Relaxed structures: Immm Ti3B4(001) on Fm-3m TaC(100)

1 cell of Ti3B4(001) on 1 of TaC(100), with [010] along [011]; the film is strained by +3.9% and −3.2% in the plane and +0.6% along its normal. The learned potential PET-MAD placed the film on the substrate, for up to three pairs of terminations. DFT then relaxed up to 6 Å on each side of the interface, with the rest of the substrate held and the rest of the film rigid, and the same atoms of each slab alone.

The interface (8 B, 6 C, 6 Ta and 6 Ti atoms), relaxed in r2SCAN+rVV10:
26
Lattice="3.1504 0 0 0 3.1504 0 0 0 38.4" pbc="T T F"
C 0.004 0.003 6.651
Ta 1.579 1.579 6.873
C 1.576 1.576 8.931
Ta 0 0 9.01
C 0 0 11.182
Ta 1.575 1.575 11.182
Ta 3.149 0 13.399
C 1.574 1.575 13.389
Ta 1.576 1.575 15.643
C 0.001 3.15 15.611
C 1.576 1.575 17.834
Ta 0.001 3.15 17.785
Ti 1.577 1.574 19.886
B 0.001 3.149 20.586
B 0.001 1.574 21.523
Ti 1.577 3.15 22.395
B 0.002 1.574 23.273
B 0.002 3.15 24.204
Ti 1.577 1.574 24.947
Ti 0 3.149 26.703
B 1.576 1.574 27.459
B 1.577 0 28.374
Ti 0.002 1.575 29.264
B 1.576 0 30.139
B 1.575 1.576 31.066
Ti 0.001 0.001 31.767

The strained slab of Immm Ti3B4(001) alone (8 B and 6 Ti atoms), relaxed in r2SCAN+rVV10:
14
Lattice="3.1504 0 0 0 3.1504 0 0 0 25.6" pbc="T T F"
Ti 1.581 1.571 6.87
B 0.006 3.147 7.596
B 0.006 1.571 8.492
Ti 1.581 3.147 9.374
B 0.006 1.572 10.262
B 0.006 3.147 11.185
Ti 1.581 1.571 11.921
Ti 0.005 3.146 13.678
B 1.581 1.571 14.434
B 1.581 3.148 15.349
Ti 0.006 1.572 16.239
B 1.58 3.148 17.114
B 1.58 1.573 18.041
Ti 0.005 3.148 18.742
